Relaxed structures from a DFT study of Mo at the coincidence interface of Ru(0001) with Ti(0001)

They can include metastable forms and reference structures, such as a clean host or a free molecule. Learned potentials proposed many of the starting structures, and made any amorphous part.

A periodic cell (MoRu95Ti52), relaxed in r2SCAN with the first 29 atoms held:
148
Lattice="10.8168 0 0 -5.4084 9.3676 0 -5.4084 3.1225 21.8611" pbc="T T T"
Ti -4.581 6.018 18.827
Ti 5.49 3.174 18.908
Ti -2.504 3.744 18.884
Ti 0.239 4.628 18.886
Ti 3.228 5.356 18.884
Ti -1.746 6.794 18.908
Ti 1.175 7.486 18.897
Ti -6.671 8.085 18.908
Ti -3.651 8.953 18.884
Ti -0.779 9.666 18.897
Ti -8.731 10.269 18.897
Ti -5.787 10.888 18.886
Ti -2.787 11.906 18.886
Ru 3.575 4.398 21.034
Ru -4.574 4.484 21.018
Ru -1.848 4.523 21.034
Ru -5.912 6.779 21.018
Ru -3.257 6.791 21.018
Ru -0.455 6.775 21.002
Ru 2.245 6.794 21.012
Ru -4.653 9.132 21.034
Ru -1.913 9.085 21.012
Ru 0.827 9.14 21.046
Ru -7.3 9.213 21.002
Ru -0.58 11.433 21.002
Ru -8.667 11.541 21.012
Ru 0.93 4.431 21.095
Ru -3.303 11.407 21.095
Ru -5.962 11.584 21.095
Ru -0.525 2.112 1.318
Ru 2.182 2.115 1.319
Ru 4.906 2.117 1.34
Ru 7.611 2.123 1.348
Ru 3.546 4.439 1.312
Ru -1.869 4.478 1.31
Ru 0.826 4.459 1.319
Ru 6.253 4.455 1.309
Ru -3.237 6.816 1.308
Ru -0.536 6.816 1.339
Ru 2.176 6.774 1.347
Ru 4.874 6.784 1.31
Ru -4.604 9.138 1.31
Ru 3.523 9.121 1.341
Ru -1.896 9.156 1.348
Ru 0.827 9.14 1.362
Ru 0.826 1.335 3.431
Ru 3.527 1.342 3.436
Ru 8.948 1.333 3.435
Ru -0.523 3.676 3.429
Ru 2.179 3.675 3.431
Ru 4.888 3.68 3.43
Ru 7.596 3.683 3.432
Ru -1.882 6.019 3.423
Ru 0.822 6.012 3.438
Ru 3.533 6.006 3.431
Ru 6.235 6.017 3.436
Ru -3.24 8.365 3.431
Ru 4.885 8.356 3.425
Ru 6.242 1.342 3.452
Ru 2.182 8.35 3.455
Ru -0.534 8.361 3.454
Ru -0.525 2.115 5.584
Ru 2.177 2.115 5.586
Ru 4.878 2.105 5.586
Ru 7.578 2.108 5.592
Ru 6.232 4.45 5.574
Ru -1.871 4.454 5.577
Ru 0.829 4.457 5.588
Ru 3.522 4.463 5.582
Ru -3.216 6.794 5.562
Ru -0.513 6.793 5.591
Ru 2.179 6.803 5.597
Ru 4.875 6.805 5.564
Ru -4.575 9.148 5.579
Ru -1.871 9.14 5.594
Ru 0.829 9.141 5.589
Ru 3.528 9.152 5.587
Ru 0.828 1.332 7.701
Ru 3.519 1.314 7.704
Ru 6.221 1.338 7.722
Ru -1.895 1.352 7.707
Ru -3.238 3.668 7.687
Ru -0.531 3.675 7.694
Ru 2.176 3.677 7.698
Ru 4.856 3.664 7.695
Ru -4.582 6.027 7.676
Ru -1.859 5.999 7.677
Ru 0.851 6.02 7.713
Ru 3.546 6.038 7.69
Ru -3.219 8.34 7.671
Ru -0.517 8.344 7.714
Ru -5.931 8.383 7.665
Ru 2.189 8.373 7.716
Mo 6.105 4.46 9.751
Ru -3.182 6.71 9.781
Ru 4.946 6.895 9.813
Ru -4.503 9.141 9.841
Ru 0.825 9.146 9.836
Ru -0.507 2.126 9.858
Ru 2.155 2.134 9.863
Ru 4.802 2.099 9.871
Ru 7.517 2.135 9.903
Ru -1.889 4.393 9.859
Ru 0.805 4.425 9.862
Ru 3.462 4.521 9.871
Ru -0.497 6.733 9.87
Ru 2.24 6.852 9.889
Ru -1.867 9.059 9.88
Ru 3.568 9.197 9.866
Ti -1.981 2.144 11.99
Ti 3.843 3.552 12.014
Ti -1.235 5.167 12.017
Ti 1.584 5.741 11.982
Ti 4.468 6.352 12.02
Ti -3.393 7.37 12.01
Ti -0.427 8.017 11.984
Ti 2.447 8.62 11.983
Ti -5.502 9.332 11.995
Ti -2.487 10.181 11.978
Ti 0.498 10.812 11.987
Ti 0.855 2.899 12.058
Ti -3.961 4.307 12.117
Ti 2.514 2.433 14.331
Ti 5.414 3.143 14.303
Ti -2.449 3.822 14.318
Ti 0.394 4.583 14.33
Ti 3.276 5.279 14.312
Ti -4.573 6.025 14.286
Ti -1.68 6.75 14.281
Ti 1.24 7.455 14.28
Ti -6.654 8.165 14.286
Ti -3.732 8.947 14.303
Ti -0.831 9.634 14.277
Ti 2.094 10.344 14.278
Ti -5.807 11.034 14.325
Ti 0.828 2.897 16.629
Ti 3.788 3.632 16.588
Ti -4.133 4.324 16.58
Ti -1.286 5.099 16.588
Ti 1.652 5.769 16.605
Ti -6.267 6.477 16.566
Ti -3.332 7.25 16.567
Ti -0.43 7.943 16.608
Ti 2.497 8.651 16.605
Ti -5.419 9.329 16.582
Ti -2.5 10.119 16.604
Ti 0.424 10.828 16.609
Ti -7.473 11.531 16.607

A slab (MoRu95Ti52, net moment 14.4 μB), relaxed in r2SCAN with the first 29 atoms held:
148
Lattice="10.8168 0 0 -5.4084 9.3676 0 0 0 32.56" pbc="T T F"
Ti 4.628 0.299 13.322
Ti 7.493 0.902 13.322
Ti -0.381 1.521 13.312
Ti 2.62 2.539 13.312
Ti 5.489 3.175 13.334
Ti 8.312 3.745 13.309
Ti 0.238 4.629 13.312
Ti 3.227 5.357 13.309
Ti 6.235 6.019 13.253
Ti -1.747 6.795 13.334
Ti 1.174 7.487 13.322
Ti 4.145 8.086 13.334
Ti -3.652 8.955 13.309
Ru 4.827 2.066 15.428
Ru 7.557 2.175 15.438
Ru 6.242 4.485 15.444
Ru -3.258 6.792 15.444
Ru -0.456 6.776 15.428
Ru 2.244 6.795 15.438
Ru 4.903 6.78 15.444
Ru -1.915 9.086 15.438
Ru 3.516 9.214 15.428
Ru 2.104 2.04 15.521
Ru -0.555 2.217 15.521
Ru 0.929 4.432 15.521
Ru 3.573 4.399 15.46
Ru -1.849 4.524 15.46
Ru -4.655 9.133 15.46
Ru 0.826 9.141 15.472
Ti -0.005 0.02 6.5
Ti 2.91 0.75 6.517
Ti 5.825 1.453 6.517
Ti 8.739 2.166 6.516
Ti 0.826 2.897 6.513
Ti 3.733 3.617 6.5
Ti 6.653 4.338 6.5
Ti -1.251 5.056 6.5
Ti 1.643 5.778 6.517
Ti 4.568 6.498 6.499
Ti -3.336 7.225 6.5
Ti -0.424 7.95 6.516
Ti 2.484 8.657 6.517
Ti 4.567 0.257 8.683
Ti 7.485 0.978 8.683
Ti -0.407 1.693 8.684
Ti 2.485 2.433 8.684
Ti 5.395 3.143 8.662
Ti 8.313 3.855 8.664
Ti 0.399 4.567 8.684
Ti 3.321 5.303 8.663
Ti 6.234 6.021 8.661
Ti -1.67 6.732 8.662
Ti 1.241 7.458 8.683
Ti 4.162 8.185 8.662
Ti -3.747 8.903 8.664
Ti 2.897 0.756 11.047
Ti 8.752 2.173 11.046
Ti 3.79 3.635 11.024
Ti 6.679 4.322 11.014
Ti -1.296 5.095 11.025
Ti 1.644 5.761 11.047
Ti 4.542 6.483 11.014
Ti -3.335 7.253 11.013
Ti 5.391 9.328 11.025
Ti 5.827 1.468 11.056
Ti 0.825 2.896 11.071
Ti -0.439 7.943 11.056
Ti 2.496 8.647 11.056
Ru 2.172 0.526 17.627
Ru 4.871 0.538 17.594
Ru 7.577 0.572 17.597
Ru 10.275 0.573 17.625
Ru 3.521 2.879 17.627
Ru 6.209 2.894 17.602
Ru 8.915 2.915 17.631
Ru -0.506 5.242 17.622
Ru 2.205 5.249 17.632
Ru 4.88 5.236 17.61
Ru 7.588 5.241 17.606
Ru -1.866 7.561 17.6
Ru 0.842 7.581 17.594
Ru 3.538 7.603 17.602
Ru 6.232 7.583 17.607
Ru 0.824 2.897 17.652
Ru -0.54 2.119 19.73
Ru 2.175 2.104 19.722
Ru 4.885 2.107 19.705
Ru 7.575 2.12 19.716
Ru -1.879 4.469 19.721
Ru 0.833 4.463 19.722
Ru 3.538 4.453 19.732
Ru 6.235 4.454 19.71
Ru -3.229 6.801 19.714
Ru -0.522 6.806 19.709
Ru 2.188 6.811 19.709
Ru 4.878 6.803 19.71
Ru -4.592 9.136 19.72
Ru -1.878 9.128 19.713
Ru 0.824 9.141 19.713
Ru 3.521 9.146 19.712
Ru 2.175 0.554 21.87
Ru 4.878 0.554 21.863
Ru 7.58 0.557 21.866
Ru 10.288 0.556 21.873
Ru 0.829 2.901 21.864
Ru 3.527 2.888 21.865
Ru 6.223 2.903 21.87
Ru 8.934 2.901 21.873
Ru -0.526 5.238 21.87
Ru 2.171 5.245 21.865
Ru 4.888 5.245 21.866
Ru 7.581 5.239 21.87
Ru -1.881 7.578 21.875
Ru 0.827 7.581 21.863
Ru 3.53 7.577 21.87
Ru 6.231 7.58 21.871
Ru -0.527 2.118 24.01
Ru 2.164 2.109 24.02
Ru 4.891 2.108 24.016
Ru 7.58 2.118 24.007
Ru -1.88 4.462 24.019
Ru 0.813 4.452 24.02
Ru 6.242 4.452 24.021
Ru -3.233 6.8 24.016
Ru -0.528 6.801 24.011
Ru 2.176 6.813 24.017
Ru 4.879 6.812 24.021
Ru -4.584 9.14 24.018
Ru -1.88 9.141 24.013
Ru 0.821 9.141 24.016
Ru 3.526 9.139 24.006
Mo 3.527 4.456 24.05
Ru 2.166 0.55 26.059
Ru 4.892 0.549 26.058
Ru 7.582 0.553 26.055
Ru 10.289 0.555 26.055
Ru 0.819 2.894 26.061
Ru 3.528 2.889 26.071
Ru 6.238 2.894 26.063
Ru 8.937 2.899 26.055
Ru -0.536 5.234 26.059
Ru 2.17 5.242 26.071
Ru 4.888 5.242 26.072
Ru 7.594 5.234 26.06
Ru -1.88 7.583 26.062
Ru 0.824 7.595 26.058
Ru 3.525 7.585 26.064
Ru 6.232 7.591 26.06

A slab (MoRu95Ti52, net moment 14.3 μB), relaxed in r2SCAN with the first 29 atoms held:
148
Lattice="10.8168 0 0 -5.4084 9.3676 0 0 0 32.56" pbc="T T F"
Ti 4.628 0.299 13.322
Ti 7.493 0.902 13.322
Ti -0.381 1.521 13.312
Ti 2.62 2.539 13.312
Ti 5.489 3.175 13.334
Ti 8.312 3.745 13.309
Ti 0.238 4.629 13.312
Ti 3.227 5.357 13.309
Ti 6.235 6.019 13.253
Ti -1.747 6.795 13.334
Ti 1.174 7.487 13.322
Ti 4.145 8.086 13.334
Ti -3.652 8.955 13.309
Ru 4.827 2.066 15.428
Ru 7.557 2.175 15.438
Ru 6.242 4.485 15.444
Ru -3.258 6.792 15.444
Ru -0.456 6.776 15.428
Ru 2.244 6.795 15.438
Ru 4.903 6.78 15.444
Ru -1.915 9.086 15.438
Ru 3.516 9.214 15.428
Ru 2.104 2.04 15.521
Ru -0.555 2.217 15.521
Ru 0.929 4.432 15.521
Ru 3.573 4.399 15.46
Ru -1.849 4.524 15.46
Ru -4.655 9.133 15.46
Ru 0.826 9.141 15.472
Ti -0.004 0.019 6.499
Ti 2.912 0.749 6.516
Ti 5.827 1.453 6.515
Ti 8.741 2.166 6.514
Ti 0.827 2.896 6.51
Ti 3.734 3.616 6.498
Ti 6.654 4.337 6.498
Ti -1.25 5.056 6.498
Ti 1.645 5.777 6.515
Ti 4.569 6.497 6.497
Ti -3.334 7.224 6.498
Ti -0.423 7.949 6.514
Ti 2.485 8.657 6.515
Ti 4.568 0.257 8.681
Ti 7.487 0.978 8.681
Ti -0.407 1.693 8.682
Ti 2.486 2.432 8.682
Ti 5.396 3.143 8.661
Ti 8.314 3.854 8.661
Ti 0.4 4.567 8.682
Ti 3.321 5.302 8.661
Ti 6.235 6.02 8.658
Ti -1.67 6.732 8.66
Ti 1.242 7.458 8.681
Ti 4.163 8.184 8.661
Ti -3.746 8.903 8.663
Ti 2.898 0.756 11.046
Ti 8.753 2.174 11.046
Ti 3.79 3.635 11.025
Ti 6.679 4.323 11.013
Ti -1.296 5.094 11.024
Ti 1.644 5.761 11.046
Ti 4.543 6.483 11.014
Ti -3.335 7.253 11.013
Ti 5.392 9.328 11.025
Ti 5.829 1.468 11.056
Ti 0.827 2.896 11.071
Ti -0.438 7.942 11.055
Ti 2.496 8.647 11.056
Ru 2.173 0.527 17.63
Ru 4.87 0.538 17.598
Ru 7.577 0.572 17.596
Ru 10.275 0.573 17.624
Ru 0.825 2.897 17.649
Ru 3.521 2.877 17.628
Ru 6.21 2.895 17.6
Ru 8.915 2.915 17.631
Ru -0.506 5.242 17.623
Ru 2.202 5.249 17.631
Ru 4.882 5.237 17.609
Ru 7.587 5.241 17.607
Ru -1.865 7.561 17.598
Ru 0.843 7.58 17.597
Ru 3.538 7.604 17.597
Ru 6.231 7.582 17.608
Ru -0.54 2.12 19.727
Ru 2.179 2.104 19.727
Ru 4.883 2.107 19.709
Ru 7.575 2.121 19.713
Ru -1.879 4.469 19.722
Ru 0.834 4.466 19.726
Ru 3.539 4.453 19.718
Ru 6.234 4.458 19.714
Ru -3.231 6.8 19.718
Ru -0.521 6.804 19.712
Ru 2.186 6.807 19.713
Ru 4.881 6.8 19.714
Ru -4.592 9.135 19.718
Ru -1.878 9.129 19.713
Ru 0.825 9.14 19.711
Ru 3.521 9.145 19.71
Ru 2.181 0.551 21.864
Ru 4.874 0.551 21.856
Ru 7.584 0.557 21.859
Ru 10.287 0.556 21.866
Ru 0.825 2.902 21.858
Ru 3.528 2.896 21.872
Ru 6.227 2.905 21.864
Ru 8.934 2.901 21.871
Ru -0.527 5.239 21.874
Ru 2.175 5.236 21.864
Ru 4.884 5.237 21.865
Ru 7.583 5.239 21.874
Ru -1.881 7.579 21.875
Ru 0.825 7.581 21.864
Ru 3.53 7.584 21.866
Ru 6.234 7.58 21.871
Ru -0.529 2.116 24.005
Ru 2.177 2.116 24.025
Ru 4.88 2.115 24.021
Ru 7.582 2.117 24.002
Ru -1.88 4.459 24.018
Ru 0.827 4.457 24.021
Ru 3.528 4.455 24.026
Ru 6.23 4.456 24.022
Ru -3.233 6.8 24.02
Ru -0.527 6.801 24.014
Ru 2.176 6.799 24.002
Ru 4.88 6.799 24.006
Ru -4.586 9.142 24.006
Ru -1.88 9.144 24.019
Ru 0.823 9.143 24.002
Ru 3.526 9.142 24.005
Ru 7.575 0.558 26.047
Ru 10.297 0.561 26.048
Ru 3.526 7.569 26.048
Ru 2.164 0.524 26.063
Ru 4.893 0.522 26.063
Ru 0.791 2.903 26.062
Mo 3.53 2.896 26.062
Ru 6.268 2.903 26.064
Ru 8.938 2.898 26.06
Ru -0.512 5.232 26.065
Ru 7.571 5.231 26.065
Ru 2.154 5.264 26.064
Ru 4.905 5.263 26.064
Ru -1.879 7.601 26.066
Ru 0.824 7.583 26.059
Ru 6.232 7.581 26.061

A slab (MoRu96Ti52, net moment 9.2 μB), relaxed in r2SCAN with the first 29 atoms held:
149
Lattice="10.8168 0 0 -5.4084 9.3676 0 0 0 32.56" pbc="T T F"
Ti 4.628 0.299 13.322
Ti 7.493 0.902 13.322
Ti -0.381 1.521 13.312
Ti 2.62 2.539 13.312
Ti 5.489 3.175 13.334
Ti 8.312 3.745 13.309
Ti 0.238 4.629 13.312
Ti 3.227 5.357 13.309
Ti 6.235 6.019 13.253
Ti -1.747 6.795 13.334
Ti 1.174 7.487 13.322
Ti 4.145 8.086 13.334
Ti -3.652 8.955 13.309
Ru 4.827 2.066 15.428
Ru 7.557 2.175 15.438
Ru 6.242 4.485 15.444
Ru -3.258 6.792 15.444
Ru -0.456 6.776 15.428
Ru 2.244 6.795 15.438
Ru 4.903 6.78 15.444
Ru -1.915 9.086 15.438
Ru 3.516 9.214 15.428
Ru 2.104 2.04 15.521
Ru -0.555 2.217 15.521
Ru 0.929 4.432 15.521
Ru 3.573 4.399 15.46
Ru -1.849 4.524 15.46
Ru -4.655 9.133 15.46
Ru 0.826 9.141 15.472
Mo 1.163 8.605 4.911
Ti 8.67 2.048 6.434
Ti -1.226 5.036 6.434
Ti 1.603 6.016 6.439
Ti 4.592 6.462 6.423
Ti 0.084 0.05 6.47
Ti 3.018 0.735 6.457
Ti 5.884 1.325 6.518
Ti 0.795 2.914 6.523
Ti 3.669 3.625 6.512
Ti 6.711 4.337 6.484
Ti -3.383 7.227 6.483
Ti -0.37 7.975 6.713
Ti 2.512 8.64 6.806
Ti 5.397 3.156 8.615
Ti 8.382 3.816 8.614
Ti 0.445 4.622 8.64
Ti 3.278 5.376 8.614
Ti 6.213 5.992 8.645
Ti -3.664 8.925 8.639
Ti -0.485 1.668 8.652
Ti 2.454 2.384 8.672
Ti -1.744 6.656 8.658
Ti 4.319 8.144 8.673
Ti 4.554 0.331 8.77
Ti 7.471 1.074 8.802
Ti 1.222 7.376 8.908
Ti 3.809 3.645 10.999
Ti 6.698 4.305 10.994
Ti -1.279 5.111 11.008
Ti 4.526 6.472 11.004
Ti -3.354 7.249 11.005
Ti 2.552 8.666 11.031
Ti 5.411 9.33 11.017
Ti 2.881 0.767 11.059
Ti 5.813 1.485 11.069
Ti 8.773 2.201 11.059
Ti 0.807 2.899 11.069
Ti 1.665 5.69 11.062
Ti -0.5 7.954 11.053
Ru 2.172 0.527 17.63
Ru 4.87 0.539 17.596
Ru 7.576 0.571 17.597
Ru 10.276 0.572 17.625
Ru 0.824 2.896 17.649
Ru 3.521 2.876 17.624
Ru 6.209 2.894 17.598
Ru 8.915 2.914 17.63
Ru -0.506 5.242 17.624
Ru 2.203 5.249 17.63
Ru 4.882 5.237 17.608
Ru 7.587 5.24 17.608
Ru -1.865 7.561 17.598
Ru 0.843 7.58 17.596
Ru 3.539 7.603 17.598
Ru 6.231 7.582 17.608
Ru -0.54 2.12 19.728
Ru 2.179 2.103 19.728
Ru 4.882 2.107 19.71
Ru 7.574 2.121 19.714
Ru -1.88 4.468 19.72
Ru 0.834 4.465 19.728
Ru 3.538 4.452 19.72
Ru 6.234 4.457 19.715
Ru -3.231 6.8 19.716
Ru -0.52 6.804 19.71
Ru 2.186 6.806 19.714
Ru 4.88 6.8 19.716
Ru -4.593 9.135 19.72
Ru -1.878 9.129 19.714
Ru 0.825 9.141 19.712
Ru 3.521 9.145 19.71
Ru 2.174 0.552 21.87
Ru 4.878 0.553 21.863
Ru 7.582 0.558 21.863
Ru 10.287 0.556 21.87
Ru 0.823 2.897 21.864
Ru 3.527 2.896 21.87
Ru 6.228 2.899 21.87
Ru 8.934 2.899 21.87
Ru -0.528 5.239 21.87
Ru 2.178 5.24 21.87
Ru 4.88 5.24 21.87
Ru 7.582 5.239 21.87
Ru -1.881 7.578 21.87
Ru 0.826 7.581 21.863
Ru 3.53 7.583 21.87
Ru 6.233 7.58 21.871
Ru -0.53 2.116 24.012
Ru 2.175 2.115 24.012
Ru 4.88 2.114 24.008
Ru 7.582 2.116 24.01
Ru -1.88 4.459 24.013
Ru 0.824 4.458 24.012
Ru 3.528 4.456 24.013
Ru 6.232 4.458 24.013
Ru -3.234 6.8 24.014
Ru -0.528 6.801 24.008
Ru 2.176 6.8 24.01
Ru 4.879 6.799 24.014
Ru -4.587 9.141 24.013
Ru -1.881 9.141 24.01
Ru 0.823 9.142 24.009
Ru 3.525 9.142 24.008
Ru 2.175 0.555 26.055
Ru 4.882 0.555 26.055
Ru 7.583 0.553 26.055
Ru 10.287 0.555 26.056
Ru 0.824 2.897 26.054
Ru 3.528 2.896 26.056
Ru 6.234 2.895 26.056
Ru 8.937 2.898 26.056
Ru -0.527 5.24 26.056
Ru 2.176 5.238 26.056
Ru 4.881 5.238 26.056
Ru 7.585 5.239 26.056
Ru -1.88 7.583 26.056
Ru 0.823 7.583 26.055
Ru 3.525 7.58 26.056
Ru 6.231 7.581 26.056
